Relaxed structures: Nb4GaC3

The amount of P in Nb4GaC3 was varied, by putting it in place of one C atom (site 1 of 2) in cells of 64 and 16 atoms. In each cell the atoms and the lattice relaxed.

Nb4GaC3 (P63/mmc), relaxed in LAK (VASP):
{"group": "P6_3/mmc", "cell": {"a": 3.194, "c": 24.311}, "sites": [["C", "2a", 0, 0, 0], ["C", "4f", "1/3", "2/3", 0.6094], ["Ga", "2c", "1/3", "2/3", 0.25], ["Nb", "4e", 0, 0, 0.1585], ["Nb", "4f", "1/3", "2/3", 0.0558]]}

Nb4GaC3 (P63/mmc), relaxed in HSE06 (our DFT code):
{"group": "P6_3/mmc", "cell": {"a": 3.129, "c": 23.953}, "sites": [["C", "2a", 0, 0, 0], ["C", "4f", "1/3", "2/3", 0.6089], ["Ga", "2c", "1/3", "2/3", 0.25], ["Nb", "4e", 0, 0, 0.1577], ["Nb", "4f", "1/3", "2/3", 0.0556]]}

P substituting for C (site 1 of 2) in Nb4GaC3 (P63/mmc), 4.17% P, relaxed in r2SCAN (our DFT code):
{"group": "P-3m1", "cell": {"a": 6.343, "c": 23.98}, "sites": [["C", "1b", 0, 0, 0.5], ["C", "2d", "1/3", "2/3", 0.1156], ["C", "2d", "1/3", "2/3", 0.391], ["C", "3e", 0, 0.5, 0], ["C", "3f", 0, 0.5, 0.5], ["C", "6i", 0.1669, 0.3338, 0.609], ["C", "6i", 0.1672, 0.3344, 0.8886], ["Ga", "2d", "1/3", "2/3", 0.748], ["Ga", "6i", 0.1651, 0.3301, 0.2514], ["Nb", "2c", 0, 0, 0.1602], ["Nb", "2c", 0, 0, 0.3424], ["Nb", "2d", "1/3", "2/3", 0.5556], ["Nb", "2d", "1/3", "2/3", 0.9432], ["Nb", "6i", 0, 0.5, 0.3422], ["Nb", "6i", 0.002, 0.501, 0.8391], ["Nb", "6i", 0.1666, 0.3332, 0.4443], ["Nb", "6i", 0.1761, 0.3522, 0.0601], ["P", "1a", 0, 0, 0]]}

P substituting for C (site 1 of 2) in Nb4GaC3 (P63/mmc), 4.17% P, relaxed in PBEsol (our DFT code):
{"group": "P-3m1", "cell": {"a": 6.294, "c": 23.853}, "sites": [["C", "1b", 0, 0, 0.5], ["C", "2d", "1/3", "2/3", 0.1155], ["C", "2d", "1/3", "2/3", 0.3911], ["C", "3e", 0, 0.5, 0], ["C", "3f", 0, 0.5, 0.5], ["C", "6i", 0.1669, 0.3337, 0.6089], ["C", "6i", 0.1672, 0.3344, 0.8887], ["Ga", "2d", "1/3", "2/3", 0.748], ["Ga", "6i", 0.1653, 0.3306, 0.2514], ["Nb", "2c", 0, 0, 0.1601], ["Nb", "2c", 0, 0, 0.3426], ["Nb", "2d", "1/3", "2/3", 0.5554], ["Nb", "2d", "1/3", "2/3", 0.9434], ["Nb", "6i", 0, 0.5, 0.3424], ["Nb", "6i", 0.0024, 0.5012, 0.8392], ["Nb", "6i", 0.1666, 0.3332, 0.4445], ["Nb", "6i", 0.1758, 0.3515, 0.0601], ["P", "1a", 0, 0, 0]]}

P substituting for C (site 1 of 2) in Nb4GaC3 (P63/mmc), 4.17% P, relaxed in HSE06 (our DFT code):
{"group": "P-3m1", "cell": {"a": 6.302, "c": 23.939}, "sites": [["C", "1b", 0, 0, 0.5], ["C", "2d", "1/3", "2/3", 0.1148], ["C", "2d", "1/3", "2/3", 0.3915], ["C", "3e", 0, 0.5, 0], ["C", "3f", 0, 0.5, 0.5], ["C", "6i", 0.1669, 0.3337, 0.6085], ["C", "6i", 0.1674, 0.3347, 0.8892], ["Ga", "2d", "1/3", "2/3", 0.7481], ["Ga", "6i", 0.1653, 0.3306, 0.2514], ["Nb", "2c", 0, 0, 0.1596], ["Nb", "2c", 0, 0, 0.3432], ["Nb", "2d", "1/3", "2/3", 0.5554], ["Nb", "2d", "1/3", "2/3", 0.9433], ["Nb", "6i", 0, 0.5, 0.657], ["Nb", "6i", 0.0013, 0.5007, 0.84], ["Nb", "6i", 0.1667, 0.3333, 0.4446], ["Nb", "6i", 0.1759, 0.3517, 0.06], ["P", "1a", 0, 0, 0]]}

P substituting for C (site 1 of 2) in Nb4GaC3 (P63/mmc), 16.7% P, relaxed in r2SCAN (our DFT code):
16
Lattice="3.1973 0 0 -1.5986 2.7689 0 0 0 24.4559" pbc="T T T"
P 0 0 0
Nb 0 1.846 1.81
C 1.599 0.923 3.007
Nb 0 0 4.156
Ga 0 1.846 6.316
Nb 0 0 8.469
C 1.599 0.923 9.627
Nb 0 1.846 10.902
C 0 0 12.228
Nb 1.599 0.923 13.554
C 0 1.846 14.829
Nb 0 0 15.987
Ga 1.599 0.923 18.14
Nb 0 0 20.3
C 0 1.846 21.449
Nb 1.599 0.923 22.646

P substituting for C (site 1 of 2) in Nb4GaC3 (P63/mmc), 16.7% P, relaxed in PBEsol (our DFT code):
16
Lattice="3.1677 0 0 -1.5839 2.7433 0 0 0 24.3873" pbc="T T T"
P 0 0 0
Nb 0 1.829 1.809
C 1.584 0.914 3.006
Nb 0 0 4.152
Ga 0 1.829 6.306
Nb 0 0 8.454
C 1.584 0.914 9.607
Nb 0 1.829 10.877
C 0 0 12.194
Nb 1.584 0.914 13.51
C 0 1.829 14.78
Nb 0 0 15.933
Ga 1.584 0.914 18.082
Nb 0 0 20.236
C 0 1.829 21.381
Nb 1.584 0.914 22.578

P substituting for C (site 1 of 2) in Nb4GaC3 (P63/mmc), 16.7% P, relaxed in LAK (VASP):
16
Lattice="3.2417 0 0 -1.6208 2.8074 0 0 0 24.7974" pbc="T T T"
P 0 0 0
Nb 0 1.872 1.822
C 1.621 0.936 3.034
Nb 0 0 4.202
Ga 0 1.872 6.398
Nb 0 0 8.586
C 1.621 0.936 9.763
Nb 0 1.872 11.055
C 0 0 12.399
Nb 1.621 0.936 13.742
C 0 1.872 15.035
Nb 0 0 16.211
Ga 1.621 0.936 18.399
Nb 0 0 20.595
C 0 1.872 21.763
Nb 1.621 0.936 22.975

P substituting for C (site 1 of 2) in Nb4GaC3 (P63/mmc), 16.7% P, relaxed in HSE06 (our DFT code):
16
Lattice="3.1723 0 0 -1.5861 2.7473 0 0 0 24.4775" pbc="T T T"
P 0 0 0
Nb 0 1.832 1.809
C 1.586 0.916 3
Nb 0 0 4.143
Ga 0 1.832 6.328
Nb 0 0 8.499
C 1.586 0.916 9.653
Nb 0 1.832 10.919
C 0 0 12.239
Nb 1.586 0.916 13.559
C 0 1.832 14.825
Nb 0 0 15.978
Ga 1.586 0.916 18.15
Nb 0 0 20.335
C 0 1.832 21.477
Nb 1.586 0.916 22.668
